Relaxed crystal structures

Ag3GeTe4 (Pm-3m), relaxed in r2SCAN+rVV10:
{"group": "Pm-3m", "cell": {"a": 5.813}, "sites": [["Ge", "1a", 0, 0, 0], ["Ag", "3c", 0, 0.5, 0.5], ["Te", "1b", 0.5, 0.5, 0.5], ["Te", "3d", 0.5, 0, 0]]}

YGeTe4 (Cmc21), relaxed in r2SCAN+rVV10:
{"group": "Cmc2_1", "cell": {"a": 4.014, "b": 16.492, "c": 11.512}, "sites": [["Y", "4a", 0, 0.1598, 0], ["Ge", "4a", 0, 0.2747, 0.2188], ["Te", "4a", 0, 0.1169, 0.7383], ["Te", "4a", 0, 0.2082, 0.4297], ["Te", "4a", 0, 0.4047, 0.6965], ["Te", "4a", 0, 0.486, 0.4902]]}
